Relaxed structures: Pnma SrZrO3(010) on Cmc21 Sr2Nb2O7(010)

2 cells of SrZrO3(010) on 3 of Sr2Nb2O7(010), with [001] along [001]; the film is strained by +2.0% and −1.2% in the plane and −0.1% along its normal. The learned potential PET-MAD placed the film on the substrate, for up to three pairs of terminations. DFT then relaxed up to 6 Å on each side of the interface, with the rest of the substrate held and the rest of the film rigid, and the same atoms of each slab alone.

The interface (24 Nb, 144 O, 44 Sr and 20 Zr atoms), relaxed in r2SCAN+rVV10:
232
Lattice="0 5.7132 0 -11.8827 0 0 0 0 60.48" pbc="T T F"
O -11.88 1.044 7.591
O -7.919 1.044 7.591
O -3.958 1.044 7.591
O -11.88 3.892 7.969
O -7.919 3.892 7.969
O -3.958 3.892 7.969
Sr -9.9 2.408 8.28
Sr -5.94 2.408 8.28
Sr -1.979 2.408 8.28
Nb -11.878 5.456 8.863
Nb -7.917 5.456 8.863
Nb -3.956 5.456 8.863
O -9.9 5.666 9.245
O -5.94 5.666 9.245
O -1.979 5.666 9.245
O -11.881 1.749 10.272
O -7.92 1.749 10.272
O -3.959 1.749 10.272
O -11.881 4.607 10.817
O -7.92 4.607 10.817
O -3.959 4.607 10.817
Nb -11.871 2.877 11.727
Nb -7.91 2.877 11.727
Nb -3.949 2.877 11.727
Sr -9.897 0.021 11.879
Sr -5.936 0.021 11.879
Sr -1.975 0.021 11.879
O -9.901 2.993 11.961
O -5.94 2.993 11.961
O -1.979 2.993 11.961
O -7.922 1.424 13.068
O -3.961 1.424 13.068
O 0 1.424 13.068
O -7.922 4.28 13.484
O -3.961 4.28 13.484
O 0 4.28 13.484
O -9.902 0.142 14.579
O -5.941 0.142 14.579
O -1.98 0.142 14.579
Sr -9.902 2.875 14.654
Sr -5.941 2.875 14.654
Sr -1.98 2.875 14.654
Nb -7.922 0.006 14.83
Nb -3.961 0.006 14.83
Nb 0 0.006 14.83
O -7.922 1.74 15.748
O -3.961 1.74 15.748
O 0 1.74 15.748
O -7.922 4.558 16.251
O -3.961 4.558 16.251
O 0 4.558 16.251
O -9.902 2.883 17.303
O -5.941 2.883 17.303
O -1.98 2.883 17.303
Nb -7.922 2.689 17.606
Nb -3.961 2.689 17.606
Nb 0 2.689 17.606
O -7.922 1.18 18.617
O -3.961 1.18 18.617
O 0 1.18 18.617
Sr -9.902 5.352 18.773
Sr -5.941 5.352 18.773
Sr -1.98 5.352 18.773
O -7.922 3.9 19.019
O -3.961 3.9 19.019
O 0 3.9 19.019
O -9.902 1.043 20.86
O -5.941 1.043 20.86
O -1.98 1.043 20.86
Sr -7.922 2.495 21.105
Sr -3.961 2.495 21.105
Sr 0 2.495 21.105
O -9.902 4.036 21.261
O -5.941 4.036 21.261
O -1.98 4.036 21.261
Nb -9.902 5.546 22.273
Nb -5.941 5.546 22.273
Nb -1.98 5.546 22.273
O -7.922 0.026 22.575
O -3.961 0.026 22.575
O 0 0.026 22.575
O -9.902 1.701 23.628
O -5.941 1.701 23.628
O -1.98 1.701 23.628
O -9.902 4.597 24.13
O -5.941 4.597 24.13
O -1.98 4.597 24.13
Nb -9.902 2.863 25.048
Nb -5.941 2.863 25.048
Nb -1.98 2.863 25.048
Sr -7.922 0.018 25.225
Sr -3.961 0.018 25.225
Sr 0 0.018 25.225
O -7.922 2.998 25.299
O -3.961 2.998 25.299
O 0 2.998 25.299
O -9.902 1.424 26.394
O -5.941 1.424 26.394
O -1.98 1.424 26.394
O -9.902 4.28 26.81
O -5.941 4.28 26.81
O -1.98 4.28 26.81
O -7.921 0.203 27.87
O -3.964 0.181 27.885
O -11.879 0.048 27.965
Sr -11.874 2.888 27.957
Sr -7.92 2.88 28.02
Sr -3.962 2.884 28.006
Nb -5.943 0.034 28.12
Nb -9.884 0.008 28.167
Nb -1.988 0.01 28.159
O -1.931 1.768 29.049
O -9.96 1.745 29.081
O -5.933 1.699 29.104
O -5.976 4.511 29.501
O -9.669 4.558 29.58
O -2.176 4.572 29.579
O -7.919 2.512 30.65
O -3.965 2.648 30.625
O -11.876 3.142 30.698
Nb -1.958 2.671 30.939
Nb -9.907 2.678 30.973
Nb -5.936 2.738 30.986
Sr -3.954 5.565 31.64
O -1.734 1.1 31.747
Sr -7.921 5.669 31.656
O -10.196 1.149 31.858
O -5.99 4.15 32.065
O -5.889 1.331 32.205
O -9.543 3.873 32.378
O -2.269 3.85 32.38
Sr -0.005 5.037 32.379
O -4.346 5.526 34.135
O -7.541 5.675 34.149
O -1.413 5.655 34.377
Zr -5.834 1.249 34.469
O -10.528 5.41 34.468
Zr -8.839 4.125 34.569
Zr -2.819 4.144 34.56
Zr -11.759 1.297 34.816
O -4.307 2.642 34.817
O -7.277 2.767 34.839
O -10.221 2.603 35.045
O -1.284 2.803 34.984
O -5.913 0.835 36.496
Sr -8.598 1.32 36.52
Sr -2.819 1.312 36.466
Sr -5.715 4.039 36.467
Sr -11.624 4.112 36.599
O -8.842 4.545 36.567
O -3.013 4.54 36.563
O -0.078 0.842 36.68
O -10.103 2.49 38.305
O -4.166 2.483 38.287
O -7.129 2.888 38.286
O -1.185 2.929 38.348
Zr -5.857 1.263 38.612
Zr -8.832 4.119 38.619
Zr -2.903 4.126 38.621
Zr -11.825 1.292 38.684
O -7.533 0.045 38.943
O -10.514 5.347 38.937
O -1.607 0.044 38.981
O -4.576 5.35 38.951
Sr -9.043 1.223 40.668
Sr -3.101 1.223 40.668
O -11.66 1.695 40.668
O -5.719 1.695 40.668
O -8.709 3.712 40.667
O -2.768 3.712 40.667
Sr -6.074 4.172 40.667
Sr -0.132 4.172 40.667
O -7.563 0.065 42.396
O -1.621 0.065 42.396
O -10.534 5.335 42.407
O -4.593 5.335 42.407
Zr -11.801 1.27 42.717
Zr -5.859 1.27 42.717
Zr -8.828 4.127 42.717
Zr -2.886 4.127 42.717
O -10.096 2.477 43.038
O -4.155 2.477 43.038
O -7.124 2.92 43.026
O -1.183 2.92 43.026
O -5.999 0.846 44.767
O -0.058 0.846 44.767
Sr -8.615 1.318 44.767
Sr -2.674 1.318 44.767
Sr -11.582 4.083 44.766
Sr -5.641 4.083 44.766
O -8.945 4.542 44.766
O -3.003 4.542 44.766
O -10.095 2.478 46.496
O -4.154 2.478 46.496
O -7.122 2.921 46.507
O -1.181 2.921 46.507
Zr -11.799 1.272 46.816
Zr -5.858 1.272 46.816
Zr -8.829 4.127 46.815
Zr -2.888 4.127 46.815
O -7.561 0.063 47.137
O -1.619 0.063 47.137
O -10.533 5.335 47.126
O -4.591 5.335 47.126
Sr -9.055 1.232 48.837
Sr -3.114 1.232 48.837
O -11.658 1.685 48.849
O -5.716 1.685 48.849
O -8.694 3.712 48.849
O -2.752 3.712 48.849
Sr -6.085 4.164 48.833
Sr -0.143 4.164 48.833
O -7.626 0.122 50.629
O -1.684 0.122 50.629
O -10.596 5.277 50.628
O -4.654 5.277 50.628
Zr -11.775 1.281 50.942
Zr -5.833 1.281 50.942
Zr -8.803 4.116 50.941
Zr -2.862 4.116 50.941
O -10.039 2.42 51.211
O -4.097 2.42 51.211
O -7.067 2.978 51.206
O -1.126 2.978 51.206
Sr -8.533 1.18 52.789
Sr -2.591 1.18 52.789
Sr -11.502 4.214 52.783
Sr -5.561 4.214 52.783
O -6.054 0.883 52.933
O -0.113 0.883 52.933
O -9.022 4.512 52.934
O -3.081 4.512 52.934

The strained slab of Pnma SrZrO3(010) alone (60 O, 20 Sr and 20 Zr atoms), relaxed in r2SCAN+rVV10:
100
Lattice="0 5.7132 0 -11.8827 0 0 0 0 32" pbc="T T F"
O -10.42 5.439 6.711
O -4.479 5.439 6.712
O -7.451 5.67 6.7
O -1.508 5.669 6.7
Zr -11.768 1.201 6.993
Zr -5.826 1.201 6.993
Zr -8.795 4.193 6.992
Zr -2.854 4.193 6.992
O -10.241 2.62 7.222
O -4.3 2.62 7.222
O -7.27 2.775 7.223
O -1.328 2.775 7.223
Sr -8.686 1.344 8.825
Sr -2.745 1.344 8.825
Sr -11.656 4.049 8.828
Sr -5.715 4.049 8.828
O -11.874 0.857 8.94
O -5.933 0.857 8.94
O -8.894 4.538 8.939
O -2.952 4.538 8.939
O -10.108 2.494 10.655
O -4.166 2.494 10.655
O -7.136 2.901 10.666
O -1.195 2.901 10.666
Zr -11.812 1.273 11.002
Zr -5.87 1.274 11.002
Zr -8.842 4.119 11
Zr -2.901 4.119 11
O -7.532 0.036 11.325
O -1.591 0.036 11.325
O -10.504 5.356 11.32
O -4.563 5.357 11.32
Sr -9.04 1.219 13.027
Sr -3.098 1.219 13.027
O -11.657 1.691 13.027
O -5.716 1.691 13.027
O -8.706 3.707 13.027
O -2.765 3.707 13.027
Sr -6.071 4.168 13.026
Sr -0.13 4.168 13.026
O -7.56 0.06 14.755
O -1.619 0.06 14.755
O -10.531 5.33 14.767
O -4.59 5.33 14.767
Zr -11.798 1.266 15.076
Zr -5.856 1.266 15.076
Zr -8.825 4.122 15.076
Zr -2.883 4.122 15.076
O -10.093 2.473 15.397
O -4.152 2.473 15.397
O -7.121 2.916 15.385
O -1.18 2.916 15.385
O -5.996 0.842 17.126
O -0.055 0.842 17.126
Sr -8.612 1.313 17.126
Sr -2.671 1.313 17.126
Sr -11.579 4.079 17.125
Sr -5.638 4.079 17.125
O -8.942 4.538 17.125
O -3 4.538 17.125
O -10.092 2.473 18.855
O -4.151 2.473 18.855
O -7.119 2.917 18.866
O -1.178 2.917 18.866
Zr -11.796 1.267 19.175
Zr -5.855 1.267 19.175
Zr -8.826 4.122 19.174
Zr -2.885 4.122 19.174
O -7.558 0.059 19.496
O -1.616 0.059 19.496
O -10.53 5.331 19.485
O -4.589 5.331 19.485
Sr -9.052 1.227 21.196
Sr -3.111 1.227 21.196
O -11.655 1.68 21.209
O -5.713 1.68 21.209
O -8.691 3.707 21.209
O -2.749 3.707 21.209
Sr -6.082 4.16 21.192
Sr -0.141 4.16 21.192
O -7.623 0.117 22.988
O -1.682 0.117 22.988
O -10.593 5.273 22.987
O -4.651 5.273 22.987
Zr -11.772 1.276 23.301
Zr -5.83 1.276 23.301
Zr -8.8 4.111 23.301
Zr -2.859 4.111 23.301
O -10.036 2.415 23.571
O -4.095 2.415 23.571
O -7.064 2.973 23.565
O -1.123 2.973 23.565
Sr -8.53 1.176 25.148
Sr -2.588 1.176 25.148
Sr -11.499 4.21 25.143
Sr -5.558 4.21 25.143
O -6.051 0.878 25.292
O -0.11 0.878 25.292
O -9.019 4.508 25.293
O -3.078 4.508 25.293

The interface (24 Nb, 144 O, 44 Sr and 20 Zr atoms), relaxed in r2SCAN+rVV10:
232
Lattice="0 5.7132 0 -11.8827 0 0 0 0 60.48" pbc="T T F"
O -11.88 1.044 7.529
O -7.919 1.044 7.529
O -3.958 1.044 7.529
O -11.88 3.892 7.907
O -7.919 3.892 7.907
O -3.958 3.892 7.907
Sr -9.9 2.408 8.218
Sr -5.94 2.408 8.218
Sr -1.979 2.408 8.218
Nb -11.878 5.456 8.801
Nb -7.917 5.456 8.801
Nb -3.956 5.456 8.801
O -9.9 5.666 9.183
O -5.94 5.666 9.183
O -1.979 5.666 9.183
O -11.881 1.749 10.21
O -7.92 1.749 10.21
O -3.959 1.749 10.21
O -11.881 4.607 10.755
O -7.92 4.607 10.755
O -3.959 4.607 10.755
Nb -11.871 2.877 11.665
Nb -7.91 2.877 11.665
Nb -3.949 2.877 11.665
Sr -9.897 0.021 11.817
Sr -5.936 0.021 11.817
Sr -1.975 0.021 11.817
O -9.901 2.993 11.9
O -5.94 2.993 11.9
O -1.979 2.993 11.9
O -7.922 1.424 13.006
O -3.961 1.424 13.006
O 0 1.424 13.006
O -7.922 4.28 13.422
O -3.961 4.28 13.422
O 0 4.28 13.422
O -9.902 0.142 14.517
O -5.941 0.142 14.517
O -1.98 0.142 14.517
Sr -9.902 2.875 14.592
Sr -5.941 2.875 14.592
Sr -1.98 2.875 14.592
Nb -7.922 0.006 14.768
Nb -3.961 0.006 14.768
Nb 0 0.006 14.768
O -7.922 1.74 15.686
O -3.961 1.74 15.686
O 0 1.74 15.686
O -7.922 4.558 16.189
O -3.961 4.558 16.189
O 0 4.558 16.189
O -9.902 2.883 17.242
O -5.941 2.883 17.242
O -1.98 2.883 17.242
Nb -7.922 2.689 17.544
Nb -3.961 2.689 17.544
Nb 0 2.689 17.544
O -7.922 1.18 18.555
O -3.961 1.18 18.555
O 0 1.18 18.555
Sr -9.902 5.352 18.712
Sr -5.941 5.352 18.712
Sr -1.98 5.352 18.712
O -7.922 3.9 18.957
O -3.961 3.9 18.957
O 0 3.9 18.957
O -9.902 1.043 20.798
O -5.941 1.043 20.798
O -1.98 1.043 20.798
Sr -7.922 2.495 21.043
Sr -3.961 2.495 21.043
Sr 0 2.495 21.043
O -9.902 4.036 21.2
O -5.941 4.036 21.2
O -1.98 4.036 21.2
Nb -9.902 5.546 22.211
Nb -5.941 5.546 22.211
Nb -1.98 5.546 22.211
O -7.922 0.026 22.513
O -3.961 0.026 22.513
O 0 0.026 22.513
O -9.902 1.701 23.566
O -5.941 1.701 23.566
O -1.98 1.701 23.566
O -9.902 4.597 24.069
O -5.941 4.597 24.069
O -1.98 4.597 24.069
Nb -9.902 2.863 24.986
Nb -5.941 2.863 24.986
Nb -1.98 2.863 24.986
Sr -7.922 0.018 25.163
Sr -3.961 0.018 25.163
Sr 0 0.018 25.163
O -7.922 2.998 25.238
O -3.961 2.998 25.238
O 0 2.998 25.238
O -9.902 1.424 26.333
O -5.941 1.424 26.333
O -1.98 1.424 26.333
O -9.902 4.28 26.749
O -5.941 4.28 26.749
O -1.98 4.28 26.749
O -3.96 0.237 27.799
O -7.912 0.1 27.869
O -0.009 0.1 27.862
Sr -11.868 2.898 27.923
Sr -7.943 2.896 27.917
Sr -3.954 2.889 27.948
Nb -9.905 0.006 28.109
Nb -5.933 0.036 28.072
Nb -1.989 0.029 28.075
O -5.999 1.742 29.007
O -1.915 1.73 29.035
O -9.908 1.768 28.983
O -9.904 4.542 29.498
O -5.729 4.575 29.506
O -2.19 4.559 29.487
O -3.96 2.439 30.534
O -7.901 3.027 30.606
O -0.023 3.027 30.626
Nb -9.9 2.664 30.892
Nb -5.927 2.725 30.896
Nb -1.985 2.705 30.915
Sr -3.983 0.01 31.397
O -9.89 1.039 31.628
O -6.145 1.214 31.901
O -1.776 1.244 31.985
Sr -7.886 5.215 31.998
Sr -0.043 5.209 32.066
O -5.597 3.963 32.202
O -2.341 4.012 32.153
O -9.902 3.826 32.347
O -4.076 1.038 34.34
O -0.764 4.777 34.41
O -7.394 4.977 34.378
O -10.283 1.122 34.514
Sr -6.573 1.62 34.452
Sr -3.601 4.342 34.461
Sr -0.81 1.575 34.611
Sr -9.866 4.419 34.761
O -5.255 3.237 35.964
O -8.198 2.73 36.086
O -2.321 2.813 36.077
Zr -3.985 1.538 36.342
O -11.235 3.144 36.334
Zr -9.896 1.525 36.441
Zr -6.981 4.445 36.354
Zr -0.973 4.429 36.462
O -2.708 5.627 36.648
O -5.742 0.398 36.657
O -8.714 5.56 36.835
O -11.639 0.326 36.871
O -3.889 1.947 38.438
O -6.788 4.017 38.442
Sr -7.172 1.521 38.49
Sr -1.242 1.525 38.516
O -9.757 1.993 38.517
O -0.972 3.989 38.504
Sr -4.201 4.455 38.471
Sr -10.164 4.441 38.555
O -11.637 0.352 40.21
O -5.696 0.352 40.21
O -8.666 5.622 40.198
O -2.725 5.622 40.198
Zr -9.931 1.56 40.519
Zr -3.989 1.56 40.519
Zr -6.962 4.417 40.52
Zr -1.021 4.417 40.52
O -8.227 2.767 40.828
O -2.286 2.767 40.828
O -11.199 3.21 40.84
O -5.258 3.21 40.84
O -10.048 1.145 42.568
O -4.106 1.145 42.568
Sr -6.744 1.603 42.568
Sr -0.803 1.603 42.568
Sr -9.718 4.369 42.569
Sr -3.777 4.369 42.569
O -7.102 4.84 42.569
O -1.161 4.84 42.569
O -8.225 2.765 44.309
O -2.284 2.765 44.309
O -11.199 3.209 44.298
O -5.257 3.209 44.298
Zr -9.932 1.56 44.617
Zr -3.991 1.56 44.617
Zr -6.961 4.415 44.618
Zr -1.02 4.415 44.618
O -11.636 0.351 44.928
O -5.695 0.351 44.928
O -8.664 5.623 44.939
O -2.723 5.623 44.939
Sr -7.177 1.514 46.666
Sr -1.236 1.514 46.666
O -9.812 1.975 46.667
O -3.871 1.975 46.667
O -6.822 3.991 46.668
O -0.881 3.991 46.668
Sr -10.146 4.463 46.667
Sr -4.205 4.463 46.667
O -11.637 0.352 48.407
O -5.696 0.352 48.407
O -8.666 5.622 48.396
O -2.725 5.622 48.396
Zr -9.949 1.567 48.7
Zr -4.007 1.567 48.7
Zr -6.978 4.409 48.699
Zr -1.037 4.409 48.699
O -8.228 2.763 49.027
O -2.286 2.763 49.027
O -11.2 3.209 49.037
O -5.259 3.209 49.037
O -10.013 1.156 50.757
O -4.072 1.156 50.757
O -7.054 4.816 50.757
O -1.113 4.816 50.757
Sr -6.803 1.632 50.865
Sr -0.861 1.632 50.865
Sr -9.774 4.345 50.868
Sr -3.833 4.345 50.868
O -8.362 2.888 52.484
O -2.421 2.888 52.484
O -11.333 3.082 52.483
O -5.391 3.082 52.483
Zr -9.898 1.488 52.707
Zr -3.957 1.488 52.707
Zr -6.929 4.483 52.707
Zr -0.988 4.483 52.707
O -11.556 0.271 52.978
O -5.614 0.271 52.978
O -8.585 5.699 52.983
O -2.644 5.699 52.983

The strained slab of Pnma SrZrO3(010) alone (60 O, 20 Sr and 20 Zr atoms), relaxed in r2SCAN+rVV10:
100
Lattice="0 5.7132 0 -11.8827 0 0 0 0 32" pbc="T T F"
O -10.116 1.221 6.71
O -4.18 1.221 6.71
O -7.149 4.841 6.71
O -1.209 4.844 6.71
Sr -6.664 1.514 6.865
Sr -0.719 1.515 6.865
Sr -9.632 4.55 6.864
Sr -3.694 4.551 6.863
O -8.159 2.748 8.442
O -2.217 2.747 8.44
O -11.131 3.315 8.436
O -5.188 3.317 8.439
Zr -9.899 1.616 8.703
Zr -3.958 1.616 8.702
Zr -6.928 4.449 8.703
Zr -0.988 4.448 8.702
O -11.694 0.453 9.009
O -5.753 0.454 9.01
O -8.723 5.61 9.01
O -2.783 5.609 9.009
Sr -7.184 1.563 10.81
Sr -1.242 1.563 10.809
O -9.807 2.015 10.785
O -3.864 2.015 10.785
O -6.828 4.049 10.786
O -0.887 4.049 10.785
Sr -10.156 4.502 10.807
Sr -4.214 4.501 10.808
O -11.635 0.396 12.518
O -5.693 0.396 12.518
O -8.664 5.666 12.507
O -2.722 5.666 12.507
Zr -9.928 1.604 12.828
Zr -3.987 1.604 12.828
Zr -6.96 4.46 12.828
Zr -1.018 4.46 12.828
O -8.225 2.811 13.136
O -2.283 2.811 13.136
O -11.197 3.253 13.148
O -5.255 3.253 13.148
O -10.045 1.188 14.877
O -4.104 1.188 14.877
Sr -6.741 1.647 14.876
Sr -0.8 1.647 14.876
Sr -9.715 4.413 14.877
Sr -3.774 4.413 14.877
O -7.1 4.884 14.877
O -1.158 4.884 14.877
O -8.223 2.809 16.618
O -2.281 2.809 16.618
O -11.196 3.253 16.606
O -5.255 3.253 16.606
Zr -9.93 1.604 16.926
Zr -3.988 1.604 16.926
Zr -6.959 4.459 16.927
Zr -1.017 4.459 16.927
O -11.633 0.395 17.236
O -5.692 0.395 17.236
O -8.661 5.667 17.248
O -2.72 5.667 17.248
Sr -7.174 1.558 18.975
Sr -1.233 1.558 18.975
O -9.81 2.019 18.975
O -3.868 2.019 18.975
O -6.819 4.035 18.976
O -0.878 4.035 18.976
Sr -10.143 4.507 18.976
Sr -4.202 4.507 18.976
O -11.635 0.396 20.716
O -5.693 0.396 20.716
O -8.664 5.666 20.704
O -2.722 5.666 20.704
Zr -9.946 1.611 21.009
Zr -4.005 1.611 21.009
Zr -6.976 4.452 21.008
Zr -1.034 4.452 21.008
O -8.225 2.807 21.335
O -2.284 2.807 21.335
O -11.197 3.253 21.346
O -5.256 3.253 21.346
O -10.011 1.2 23.065
O -4.069 1.2 23.065
O -7.052 4.86 23.065
O -1.111 4.86 23.065
Sr -6.8 1.676 23.174
Sr -0.859 1.676 23.174
Sr -9.772 4.389 23.177
Sr -3.83 4.389 23.177
O -8.36 2.931 24.792
O -2.419 2.931 24.792
O -11.33 3.126 24.791
O -5.389 3.126 24.791
Zr -9.896 1.532 25.015
Zr -3.954 1.532 25.015
Zr -6.926 4.527 25.015
Zr -0.985 4.527 25.015
O -8.583 0.029 25.292
O -2.641 0.029 25.292
O -11.553 0.314 25.287
O -5.612 0.314 25.287
